Relaxed structures from a DFT study of these cases:
- interstitial H in TiAlN2 (I41/amd)
- a neutral Al vacancy in TiAlN2 (I41/amd); reconstructed, with one Ti atom moved from its own site to a site of Al
- H trapped at a vacancy of Al in TiAlN2 (I41/amd)
- a neutral N vacancy in TiAlN2 (I41/amd)
- H trapped at a vacancy of N in TiAlN2 (I41/amd)
- a neutral Ti vacancy in TiAlN2 (I41/amd); reconstructed, with one Al atom moved from its own site to a site of Ti
- H trapped at a vacancy of Ti in TiAlN2 (I41/amd)
- H migration by the interstitial mechanism in TiAlN2 (I41/amd)

They can include metastable forms, forms that only their symmetry keeps from distorting, and reference structures, such as a clean host or a free molecule. Many lattices were held, and may come from another functional. Learned potentials proposed many of the starting structures, and made any amorphous part.

A supercell (32 Al, 1 H, 64 N and 32 Ti atoms), relaxed in r2SCAN:
129
Lattice="-8.3154 -8.3154 0 8.3154 -8.3154 0 0 8.3154 8.3222" pbc="T T T"
Al -2.077 -14.547 0.004
Ti -4.163 -8.32 0.005
Ti -0.001 -8.322 0.009
Ti 4.164 -8.316 0
Ti 8.31 -8.316 0.003
Al -6.239 -6.241 0.003
Al -2.086 -6.247 0.024
Al 2.081 -6.241 0.002
Ti -4.163 -4.164 0.001
N -2.079 -12.47 0.099
N 2.08 -12.47 0.103
N -6.242 -8.318 0.104
N -2.082 -8.327 0.114
N 2.081 -8.317 0.103
N 6.237 -8.316 0.106
N -2.082 -4.163 0.095
N 2.076 -4.157 0.1
N -2.082 -10.383 1.966
N 2.081 -10.393 1.977
N -6.239 -6.237 1.98
N -2.079 -6.239 1.981
N 2.08 -6.239 1.976
N 6.233 -6.231 1.985
N -2.078 -2.078 1.974
N 2.073 -2.077 1.976
Al -2.086 -12.463 2.057
Al 2.081 -12.468 2.079
Ti -4.163 -10.39 2.075
Ti -0.001 -10.387 2.071
Al -2.082 -8.314 2.083
Al 2.085 -8.318 2.082
Ti -4.162 -6.238 2.084
Ti 0.004 -6.24 2.083
Ti 4.152 -6.231 2.079
Al -2.077 -4.163 2.076
Al 2.076 -4.153 2.077
Ti -4.151 -2.078 2.08
Ti -0.006 -2.078 2.077
Al -2.08 0.007 2.088
Al 2.076 -0.004 2.083
Ti 0.002 2.076 2.088
N 0.002 -12.47 2.187
N -4.161 -8.313 2.185
N 0.003 -8.315 2.186
N 4.162 -8.313 2.185
N -4.156 -4.158 2.181
N -0.001 -4.159 2.179
N 4.134 -4.154 2.165
N -0.002 0 2.183
N 6.159 -4.077 3.979
Ti -2.088 -10.394 4.135
N -2.077 -8.316 4.061
N 2.081 -8.314 4.057
N -6.229 -4.154 4.055
N -2.079 -4.154 4.052
N 2.078 -4.157 4.057
Ti -2.082 -2.097 4.15
N -2.074 0.005 4.072
N 2.085 -0.005 4.058
Al 0.039 -12.436 4.152
Al -0.002 -8.316 4.161
Ti -6.228 -6.243 4.158
Ti -2.074 -6.227 4.168
Ti 2.077 -6.239 4.159
Ti 6.249 -6.193 4.181
Al -4.16 -4.158 4.158
Al 0.006 -4.157 4.16
Al 4.146 -4.152 4.152
Ti -6.225 -2.069 4.166
Ti 2.081 -2.076 4.165
Al -4.142 0.009 4.163
Al -0.008 -0.008 4.162
Al 4.16 -0.003 4.162
N 0.047 2.04 4.247
N 0.005 -10.391 4.258
N -4.153 -6.237 4.267
N 0.002 -6.235 4.266
N 4.157 -6.236 4.264
N -4.156 -2.079 4.261
N 0.001 -2.08 4.263
N 4.148 -2.066 4.26
H -1.227 3.118 5.202
N 0.001 -8.314 6.139
N -4.153 -4.157 6.135
N 0.002 -4.159 6.136
N 4.158 -4.158 6.138
N -4.167 -0.013 6.142
N 0.005 -0.002 6.144
N 4.16 0 6.141
Al 0.006 -6.237 6.242
Ti -6.228 -4.152 6.244
Ti -2.074 -4.167 6.234
Ti 2.077 -4.155 6.242
Al -4.155 -2.076 6.241
Al -0.002 -2.077 6.242
Al 4.173 -2.088 6.239
Al 8.307 -2.07 6.241
Ti -6.234 -0.002 6.237
Ti 2.091 -0.01 6.237
Al 0.039 2.043 6.249
Al 4.156 2.079 6.244
Ti -2.067 4.114 6.221
N 0.046 4.197 6.155
Ti -2.082 -8.297 6.252
N 2.078 -6.237 6.345
N -6.231 -2.074 6.344
N -2.077 -2.077 6.341
N 2.081 -2.08 6.345
N 6.241 -2.084 6.33
Ti -2.088 0 6.267
Al -4.169 2.073 6.25
N 2.086 2.076 6.347
N -2.079 -6.24 6.351
N -2.156 1.998 6.424
N -0.001 -6.235 8.223
N -4.161 -2.081 8.217
N 0.003 -2.079 8.217
N 4.162 -2.081 8.217
N -4.181 2.075 8.237
N 0.002 2.076 8.216
N 4.16 2.08 8.221
N -0.002 6.236 8.219
Ti -4.162 -4.156 8.318
Ti 0.005 -4.154 8.319
Al -6.24 -2.075 8.32
Al -2.082 -2.08 8.319
Al 2.085 -2.076 8.32
Al 6.236 -2.086 8.314
Ti 0.001 4.161 8.314

A supercell (32 Al, 1 H, 64 N and 32 Ti atoms), relaxed in r2SCAN:
129
Lattice="-8.3154 -8.3154 0 8.3154 -8.3154 0 0 8.3154 8.3222" pbc="T T T"
Al -2.08 -14.547 0.002
Ti 0 -12.47 0.011
Al -2.078 -10.394 0.002
Al 2.079 -10.394 0.001
Ti -4.158 -8.316 0.006
Ti -0.001 -8.32 0.008
Ti 4.164 -8.318 0.002
Al -6.235 -6.23 0.005
Al -2.085 -6.237 0.004
Al 2.089 -6.246 0.003
Ti -0.001 0.016 0.018
N -2.073 -12.47 0.106
N 2.072 -12.47 0.107
N -6.238 -8.311 0.106
N -2.078 -8.316 0.107
N 2.08 -8.317 0.105
N 6.241 -8.315 0.104
N -2.072 -4.17 0.108
Ti 0.022 -4.196 0.131
N 2.08 -4.163 0.114
N -2.079 -10.392 1.978
N 2.08 -10.392 1.976
N -6.237 -6.234 1.98
N -2.081 -6.238 1.981
N 2.083 -6.238 1.98
N 6.237 -6.237 1.976
N -2.077 -2.081 1.971
N 2.08 -2.078 1.975
Ti -4.157 -10.387 2.078
Ti 0.001 -10.391 2.084
Ti 4.159 -10.39 2.077
Al -2.08 -8.315 2.082
Al 2.082 -8.314 2.08
Ti -4.16 -6.24 2.08
Ti 0.001 -6.234 2.078
Ti 4.161 -6.242 2.077
Al -6.227 -4.157 2.08
Al -2.101 -4.158 2.085
Al 2.105 -4.158 2.089
Al 6.226 -4.155 2.079
Ti 0.002 -2.083 2.063
Al -2.076 -0.003 2.079
Al 2.077 0.002 2.081
Ti -0.001 2.08 2.082
N -0.002 -12.47 2.182
N -4.158 -8.314 2.186
N 0.001 -8.316 2.184
N 4.16 -8.316 2.182
N -4.16 -4.157 2.183
N 0.002 -4.157 2.209
N 4.159 -4.157 2.181
N 0.001 0.001 2.185
Al -0.003 -12.466 4.128
N -2.077 -8.312 4.059
Al 0 -8.282 4.144
N 2.08 -8.312 4.056
N -6.241 -4.154 4.06
N -2.08 -4.156 4.058
N 2.079 -4.154 4.058
Al 4.144 -4.157 4.146
N 6.236 -4.157 4.056
N -2.08 -0.003 4.056
N 2.079 0.001 4.057
Ti 2.087 -10.391 4.155
Al -4.159 -8.313 4.156
Al 4.162 -8.315 4.153
Ti -2.082 -6.233 4.163
Ti 2.082 -6.235 4.162
Al -4.155 -4.157 4.154
Al 0.001 -4.154 4.167
Ti -2.08 -2.079 4.16
Ti 2.079 -2.074 4.16
Ti 6.234 -2.078 4.168
Al -0.001 -0.006 4.157
Ti -2.082 2.076 4.161
Ti 2.077 2.079 4.166
N 0.003 -10.39 4.284
N -4.159 -6.235 4.265
N 0 -6.23 4.265
N 4.156 -6.237 4.263
N -4.156 -2.077 4.264
N 0 -2.075 4.264
N 4.157 -2.077 4.266
N -0.001 2.073 4.266
N 0.005 -8.259 6.132
N -4.15 -4.154 6.13
N -0.001 -4.155 6.144
N 4.135 -4.158 6.125
N -4.155 -0.001 6.134
N 0 -0.001 6.141
N 4.158 -0.001 6.135
N 0.035 4.025 6.076
Al 0.047 -10.167 6.217
Al 0 -6.221 6.242
Ti -6.176 -4.164 6.246
Ti -2.093 -4.157 6.244
Ti 2.089 -4.157 6.245
Ti 6.12 -4.191 6.213
Al -4.151 -2.066 6.24
Al 0 -2.083 6.242
Al 4.147 -2.059 6.24
Ti -6.207 0.028 6.242
Ti -2.084 -0.003 6.242
Ti 2.084 0 6.24
Ti 6.219 0.015 6.243
Al -0.006 2.03 6.249
Al -4.166 2.057 6.242
Al 4.16 2.069 6.242
N -2.085 -6.233 6.347
N 2.085 -6.229 6.348
N -6.25 -2.071 6.342
N -2.08 -2.078 6.345
N 2.079 -2.076 6.345
N 6.263 -2.087 6.337
N -2.095 2.071 6.347
N 2.089 2.077 6.35
H -0.44 4.708 6.706
N 0 -6.233 8.222
N -4.161 -2.078 8.213
N 0 -2.078 8.221
N 4.164 -2.081 8.21
N -4.161 2.079 8.219
N 0 2.07 8.229
N 4.161 2.079 8.218
N 0.006 6.227 8.19
Ti -4.158 -4.155 8.308
Ti 4.159 -4.157 8.307
Al -2.069 6.223 8.312
Al 2.077 6.237 8.32

A supercell (32 Al, 1 H, 64 N and 32 Ti atoms), relaxed in r2SCAN:
129
Lattice="-8.3154 -8.3154 0 8.3154 -8.3154 0 0 8.3154 8.3222" pbc="T T T"
Ti 0.002 -12.475 0.002
Al -6.236 -10.389 0.003
Al -2.074 -10.393 0.001
Al 2.075 -10.397 0.004
Al 6.228 -10.391 0.009
Ti -4.154 -8.314 0.002
Ti 0 -8.315 0.006
Ti 4.155 -8.318 0.007
Al -6.227 -6.232 0
Al 2.084 -6.246 0.009
Al 6.228 -6.233 0.002
Ti 0.004 -4.154 0.024
Ti 0 0.024 0.031
N -2.071 -12.473 0.101
N 2.076 -12.473 0.104
N -6.236 -8.31 0.108
N -2.074 -8.313 0.105
N 2.076 -8.319 0.11
N 6.235 -8.311 0.108
N -2.072 -4.152 0.105
N 2.079 -4.16 0.119
N -2.08 -10.394 1.977
N 2.076 -10.4 1.985
N -6.235 -6.237 1.975
N -2.075 -6.234 1.973
N 2.078 -6.241 1.98
N 6.234 -6.24 1.975
N -2.082 -2.077 1.979
N 2.081 -2.076 1.976
Ti 0 -14.57 2.055
Ti -4.155 -10.39 2.079
Ti -0.003 -10.391 2.091
Ti 4.153 -10.394 2.082
Al -6.229 -8.317 2.082
Al -2.078 -8.313 2.08
Al 2.076 -8.321 2.087
Al 6.229 -8.318 2.082
Ti -4.154 -6.238 2.081
Ti 0.001 -6.232 2.071
Ti 4.155 -6.243 2.086
Al -6.227 -4.159 2.079
Al -2.08 -4.156 2.08
Al 2.087 -4.156 2.083
Al 6.214 -4.16 2.066
Ti 0 -2.077 2.076
N -0.005 -12.479 2.153
N -4.155 -8.315 2.184
N 0 -8.317 2.189
N 4.152 -8.318 2.189
N -4.16 -4.158 2.185
N 0.002 -4.155 2.186
N 4.161 -4.158 2.184
N 0 -0.003 2.189
N 6.239 -4.167 4.05
Al 8.25 -4.24 4.049
N -2.076 -8.313 4.058
N 2.072 -8.321 4.064
N -6.253 -4.171 4.066
N -2.075 -4.155 4.055
N 2.08 -4.157 4.056
N -2.082 -0.004 4.057
N 2.081 -0.001 4.057
Ti -2.074 -10.393 4.162
Al 0.001 -8.288 4.155
Ti 6.219 -6.252 4.161
Ti -6.224 -6.235 4.157
Ti -2.083 -6.234 4.159
Ti 2.084 -6.234 4.163
Al -4.147 -4.155 4.153
Al 0.001 -4.158 4.16
Al 4.154 -4.154 4.154
Ti -6.253 -2.095 4.178
Ti -2.076 -2.078 4.162
Ti 2.078 -2.08 4.163
Al -4.166 -0.011 4.16
Al 0.002 -0.004 4.157
Al 4.157 -0.004 4.155
N -0.009 -10.415 4.306
N -4.155 -6.236 4.266
N 0.001 -6.231 4.262
N 4.155 -6.238 4.268
N -4.163 -2.083 4.27
N 0.001 -2.078 4.266
N 4.16 -2.079 4.265
N -0.003 2.071 4.258
H 0.591 4.783 5.638
N -0.006 -8.274 6.139
N -4.128 -4.159 6.133
N 0.004 -4.156 6.139
N 4.157 -4.153 6.13
N -4.156 0.001 6.136
N 0.003 -0.002 6.136
N 4.155 0 6.135
N -0.014 4.102 6.149
Al 0.001 -6.226 6.241
Ti -2.085 -4.155 6.242
Ti 2.092 -4.157 6.24
Ti 6.19 -4.15 6.242
Al -4.146 -2.059 6.245
Al 0.001 -2.082 6.242
Al 4.153 -2.068 6.243
Ti -6.221 0.009 6.244
Ti -2.081 0.002 6.241
Ti 2.085 -0.007 6.243
Ti 6.209 0.025 6.242
Al 0.016 2.036 6.235
Al -4.158 2.074 6.243
Al 4.17 2.058 6.244
Al -0.062 -10.2 6.289
N -2.083 -6.231 6.346
N 2.085 -6.235 6.347
Ti -6.113 -4.189 6.295
N -2.077 -2.075 6.346
N 2.082 -2.079 6.347
N -2.068 2.087 6.342
N -6.245 -2.08 6.36
N 6.238 -2.064 6.353
N 2.094 2.069 6.35
N 0 -6.23 8.215
N -4.154 -2.077 8.218
N 0.001 -2.078 8.222
N 4.156 -2.079 8.219
N -4.152 2.081 8.215
N 0.006 2.083 8.21
N 4.159 2.077 8.221
N -0.004 6.247 8.219
Ti -4.157 -4.158 8.312
Ti 4.161 -4.156 8.313
Al -2.076 2.083 8.319

A supercell (31 Al, 1 H, 64 N and 32 Ti atoms), relaxed in r2SCAN:
128
Lattice="-8.3154 -8.3154 0 8.3154 -8.3154 0 0 8.3154 8.3222" pbc="T T T"
Ti 0.004 -12.464 0.018
Ti 4.196 -12.389 0.009
Al -2.081 -10.399 0.002
Ti 6.215 -10.386 0.006
Ti -0.008 -8.321 0.004
Al -6.224 -6.224 0.013
Al -2.092 -6.236 0.014
Al 2.082 -6.247 0.004
Al 6.234 -6.231 0.005
Ti 4.161 -4.158 0.021
Ti -0.042 -4.126 0.015
Ti -0.034 -0.03 0.005
N -2.08 -12.478 0.104
N 2.081 -12.464 0.101
Al 2.127 -10.382 0.05
N -6.231 -8.315 0.093
N -2.082 -8.319 0.104
N 2.079 -8.312 0.091
N 6.235 -8.234 0.113
N -2.084 -4.228 0.122
N 2.083 -4.167 0.094
N -2.09 -10.4 1.978
Ti -0.028 -10.403 2.049
N 2.004 -10.374 2.021
N -6.237 -6.253 1.988
N -2.081 -6.266 1.996
N 2.079 -6.246 1.986
N 6.234 -6.233 1.995
N 2.085 -2.085 1.978
Ti 0.011 -14.533 2.079
Al 2.191 -12.36 2.073
H 4.154 -9.398 2.1
Al 2.072 -8.368 2.074
Al -6.24 -8.31 2.072
Al -2.081 -8.318 2.084
Ti -4.157 -6.258 2.109
Ti -0.015 -6.233 2.079
Ti 4.159 -6.196 2.088
N -4.155 -4.229 2.144
Al 2.063 -4.172 2.075
Al 6.246 -4.164 2.086
Al -2.185 -4.051 2.095
N -2.023 -2.059 2.078
Ti 0.021 -2.088 2.053
Ti 4.154 -2.099 2.076
Al -2.072 -0.049 2.095
N -0.015 -12.474 2.181
N 4.163 -8.369 2.179
N -4.163 -8.33 2.179
N -0.01 -8.312 2.179
N 0.009 -4.161 2.18
N 4.153 -4.179 2.191
N 0.006 0.005 2.178
N -2.082 -8.315 4.062
N 2.081 -8.316 4.062
Ti -2.09 -6.231 4.146
N -2.087 -4.156 4.067
N 2.081 -4.161 4.061
N 6.229 -4.163 4.064
N -6.224 -4.146 4.054
Al -4.155 -4.073 4.104
Ti 2.081 -2.083 4.149
N -2.076 0.01 4.074
N 2.077 -0.002 4.059
Al 0.007 -12.464 4.152
N 0.017 -10.394 4.24
Al -0.008 -8.321 4.157
Ti -6.227 -6.226 4.152
Ti 2.082 -6.245 4.164
Ti 6.232 -6.241 4.158
Al -0.01 -4.157 4.153
Al 4.157 -4.166 4.167
Ti -6.194 -2.068 4.154
Ti -2.095 -2.069 4.174
Ti 6.219 -2.082 4.169
Al -4.153 -0.045 4.177
Al 0.004 0.002 4.157
Al 4.157 -0.002 4.157
N 4.157 -6.254 4.259
N -4.158 -6.243 4.259
N -0.004 -6.237 4.262
N -4.157 -2.065 4.337
N -0.01 -2.079 4.254
N 4.15 -2.084 4.255
N 0.003 2.086 4.262
N 0.006 -8.321 6.141
N -4.161 -4.17 6.141
N 0.001 -4.16 6.14
N 4.153 -4.158 6.146
N 0.002 0.005 6.139
N 4.152 -0.003 6.126
N 0.006 4.167 6.141
Ti 2.086 -8.307 6.237
Al -4.149 -6.216 6.237
Al -0.011 -6.237 6.249
Ti -6.225 -4.163 6.225
Ti 2.067 -4.158 6.243
Ti -2.082 -4.139 6.237
Al -8.288 -2.08 6.225
Al 0.013 -2.081 6.245
Al 4.118 -2.086 6.208
N 6.25 -2.078 6.249
N -4.161 0.022 6.159
Ti 2.067 0.004 6.24
Al -0.008 2.088 6.249
N -2.077 -6.234 6.335
N 2.078 -6.232 6.345
N -6.235 -2.079 6.332
Al -4.162 -2.09 6.262
N 2.054 -2.078 6.326
Ti -2.077 -0.015 6.25
Ti 6.235 -0.028 6.271
Al -4.149 2.081 6.257
N -2.079 2.083 6.342
N 2.077 2.08 6.337
Ti -2.079 4.19 6.274
N -2.071 -2.079 6.356
N 4.091 -2.068 8.147
N 0.01 -6.231 8.227
N -4.157 -2.081 8.217
N -0.005 -2.077 8.222
Ti 4.199 -0.049 8.238
N -4.164 2.086 8.242
N 0.003 2.076 8.227
N 4.15 2.066 8.227
N 0.071 6.238 8.213
Al -6.23 -2.083 8.319
Ti -4.153 -0.021 8.32

A supercell (31 Al, 1 H, 64 N and 32 Ti atoms), relaxed in r2SCAN:
128
Lattice="-8.3154 -8.3154 0 8.3154 -8.3154 0 0 8.3154 8.3222" pbc="T T T"
Ti -4.157 -12.452 0.01
Ti 0.003 -12.468 0.023
Ti 4.204 -12.403 0.001
Al -2.077 -10.393 0.007
Ti 4.204 -8.385 0.001
Ti -4.157 -8.335 0.01
Ti 0.003 -8.319 0.023
Ti 8.275 -8.346 0.007
Al -6.226 -6.226 0.009
Al -2.088 -6.249 0.006
Al 2.09 -6.246 0.009
Al 6.227 -6.223 0.006
Ti -0.041 -4.126 0.007
N -2.081 -12.472 0.106
N 2.084 -12.469 0.099
Al 2.133 -10.394 0.053
N -6.235 -8.315 0.091
N -2.081 -8.315 0.106
N 2.084 -8.318 0.099
N 6.237 -8.239 0.115
N -2.078 -4.233 0.115
N 2.08 -4.157 0.091
N -2.096 -10.394 1.982
Ti -0.02 -10.394 2.047
N 2.008 -10.393 2.021
N -6.24 -6.255 1.986
N -2.077 -6.26 1.998
N 2.076 -6.217 1.986
N 6.239 -6.212 1.998
N 2.053 -2.078 1.974
Ti 0.01 -14.533 2.078
Al 2.199 -8.42 2.072
Al -2.079 -8.316 2.086
Al 6.179 -8.302 2.097
N 4.181 -8.239 2.145
Ti -4.168 -6.268 2.102
Ti 0.01 -6.254 2.078
Ti 4.147 -6.204 2.102
N -4.135 -4.232 2.144
Al -2.136 -4.17 2.097
Al 2.063 -4.165 2.073
Al 6.236 -4.156 2.086
Al -6.117 -4.052 2.072
H -3.172 -2.079 2.067
N -2.14 -2.078 2.081
Ti 0.006 -2.078 2.058
Ti 4.14 -2.078 2.063
Al 2.063 0.009 2.073
N -0.015 -12.471 2.179
N -4.168 -8.324 2.186
N -0.015 -8.316 2.179
N -0.018 -4.158 2.179
N 4.147 -4.148 2.186
N -0.018 0.001 2.179
Al 0.008 -12.464 4.148
N -2.084 -8.315 4.064
Al 0.008 -8.324 4.148
N 2.096 -8.321 4.052
N -6.22 -4.151 4.052
N -2.08 -4.165 4.078
N 2.069 -4.156 4.059
N 6.231 -4.157 4.064
Al -4.144 -4.086 4.107
Ti -6.182 -2.078 4.148
Ti 2.061 -2.078 4.141
Al -4.144 -0.07 4.107
N -2.079 0.009 4.078
N 2.069 0 4.059
N 0.022 -10.394 4.234
Ti -6.226 -6.227 4.157
Ti -2.089 -6.24 4.165
Ti 2.089 -6.245 4.157
Ti 6.227 -6.232 4.165
Al -0.009 -4.163 4.157
Al 4.153 -4.152 4.162
Ti 6.219 -2.078 4.173
Al -0.009 0.007 4.157
Al 4.153 -0.004 4.162
N -4.157 -6.246 4.264
N 0 -6.242 4.263
N 4.159 -6.226 4.264
N -4.149 -2.078 4.334
Ti -2.081 -2.078 4.258
N -0.017 -2.078 4.262
N 4.145 -2.078 4.253
N 0 2.086 4.263
N 0.009 -8.324 6.137
N -4.16 -4.175 6.145
N 0.004 -4.161 6.145
N 4.151 -4.153 6.144
N -4.16 0.018 6.145
N 0.004 0.005 6.145
N 4.151 -0.004 6.144
N 0.009 4.167 6.137
Ti 2.095 -8.306 6.224
Al -4.152 -6.23 6.249
Al -0.005 -6.241 6.25
Ti -6.22 -4.166 6.224
Ti 2.069 -4.161 6.241
Ti -2.082 -4.14 6.242
Al -8.275 -2.078 6.214
Al 4.103 -2.078 6.206
N 6.254 -2.078 6.224
Ti -2.082 -0.016 6.242
Ti 2.069 0.005 6.242
Al -4.152 2.074 6.249
Al -0.005 2.085 6.25
N -2.077 -6.239 6.339
N 2.078 -6.234 6.342
N -6.233 -2.078 6.327
Al -4.171 -2.078 6.261
Al 0.024 -2.078 6.256
N 2.054 -2.078 6.33
Ti 6.236 -0.026 6.269
N -2.077 2.082 6.339
N 2.078 2.077 6.342
Ti -2.08 4.185 6.269
N -2.071 -2.078 6.376
N 4.099 -2.078 8.147
N 0.008 -6.231 8.227
N -4.163 -2.078 8.217
N -0.001 -2.078 8.229
Ti 6.223 -2.078 8.247
N -4.164 2.086 8.237
N 0.008 2.074 8.227
N 4.152 2.073 8.237
N 0.066 6.237 8.209
Al -6.242 -2.078 8.314

A supercell (31 Al, 1 H, 64 N and 32 Ti atoms), relaxed in r2SCAN:
128
Lattice="-8.3154 -8.3154 0 8.3154 -8.3154 0 0 8.3154 8.3222" pbc="T T T"
Ti -4.151 -12.451 0.008
Ti 0.003 -12.471 0.012
Ti 4.187 -12.401 0.005
Ti 6.205 -10.394 0.01
Ti 4.187 -8.387 0.005
Ti -4.151 -8.337 0.008
Ti 0.002 -8.316 0.012
Al -6.227 -6.239 0.004
Al -2.092 -6.238 0.009
Al 2.088 -6.232 0.004
Al 6.223 -6.234 0.009
Ti -0.046 -4.128 0.02
Al 2.08 -2.078 0.002
Ti -0.045 -0.029 0.021
N -2.077 -12.467 0.102
N 2.074 -12.479 0.09
N -6.232 -8.313 0.094
N -2.077 -8.321 0.102
N 2.075 -8.309 0.091
N 6.226 -8.239 0.121
N -2.089 -4.233 0.121
N 2.083 -4.159 0.094
N -2.06 -10.394 1.973
N 2.13 -10.395 1.985
N -2.079 -6.269 1.994
N -6.242 -6.25 1.988
N 2.073 -6.222 1.988
N 6.237 -6.205 1.994
Ti 0.009 -2.078 2.048
N 2.09 -2.079 1.984
Ti -4.142 -10.394 2.064
Ti -0.033 -10.394 2.062
H 3.159 -10.393 2.061
Al 6.121 -8.414 2.095
Al -6.244 -8.311 2.075
Al -2.071 -8.311 2.084
Al 2.139 -8.301 2.073
N 4.14 -8.239 2.144
Ti -4.146 -6.269 2.102
Ti -0.015 -6.232 2.076
Ti 4.169 -6.204 2.102
Ti 8.3 -6.24 2.076
Al -6.176 -4.17 2.073
N -4.174 -4.234 2.145
Al 2.071 -4.161 2.075
Al 6.244 -4.162 2.084
Al -2.195 -4.058 2.095
N -2.03 -2.078 2.079
N 0.013 -12.472 2.18
N -4.158 -8.324 2.185
N 0.012 -8.317 2.18
N 0.006 -4.158 2.178
N 4.157 -4.149 2.185
N 0.007 0.001 2.178
N -2.076 -8.313 4.062
N 2.081 -8.32 4.063
N -6.234 -4.153 4.062
N -2.092 -4.161 4.065
Al -0.012 -4.156 4.148
N 2.078 -4.155 4.06
N 6.24 -4.159 4.061
Al -4.167 -4.084 4.106
Al -4.168 -0.074 4.106
N -2.092 0.004 4.065
Al -0.012 -0.001 4.148
N 2.078 -0.002 4.06
Ti -2.076 -10.394 4.157
Al 0.004 -8.314 4.156
Ti -2.092 -6.232 4.151
Ti 2.087 -6.236 4.169
Ti 6.222 -6.241 4.152
Al -8.312 -4.159 4.156
Al 4.161 -4.152 4.162
Ti -6.221 -2.079 4.243
Ti -2.108 -2.079 4.169
N -0.014 -2.079 4.25
Ti 2.08 -2.079 4.155
Al 4.162 -0.006 4.162
Ti 2.088 2.079 4.169
N 0.022 -10.394 4.251
N -4.161 -6.246 4.263
N -0.001 -6.237 4.262
N 4.154 -6.227 4.263
N -4.167 -2.079 4.332
N 4.15 -2.078 4.254
N -0.002 2.079 4.262
N 0.001 -8.323 6.146
N -4.162 -4.173 6.145
N -0.001 -4.16 6.137
N 4.152 -4.155 6.144
N -4.162 0.017 6.145
N -0.001 0.003 6.137
N 4.153 -0.002 6.144
N 0.002 4.165 6.146
Ti 2.089 -8.307 6.229
Al -4.146 -6.23 6.248
Al -0.016 -6.242 6.249
Ti -6.226 -4.166 6.228
Ti 2.067 -4.167 6.232
Ti -2.085 -4.141 6.237
Al -8.305 -2.078 6.238
Al 0.005 -2.078 6.237
Al 4.129 -2.079 6.206
Ti -2.085 -0.015 6.236
Ti 2.068 0.01 6.232
Al -4.147 2.073 6.249
Al -0.015 2.085 6.249
N -2.08 -6.237 6.338
N 2.074 -6.235 6.341
Ti 6.232 -4.126 6.273
Al -4.155 -2.078 6.26
N 2.05 -2.078 6.313
N 6.245 -2.079 6.251
Ti 6.232 -0.031 6.272
N -2.08 2.081 6.338
N 2.075 2.078 6.341
N -6.237 -2.078 6.35
N -2.068 -2.078 6.353
N 4.078 -2.079 8.142
N 0.003 -6.235 8.227
N -4.154 -2.079 8.216
N 0.018 -2.078 8.226
N -4.165 2.084 8.237
N 0.003 2.078 8.227
N 4.15 2.075 8.237
N 0.064 6.237 8.219
Al -2.066 -2.078 8.319
Al 2.105 -2.078 8.304
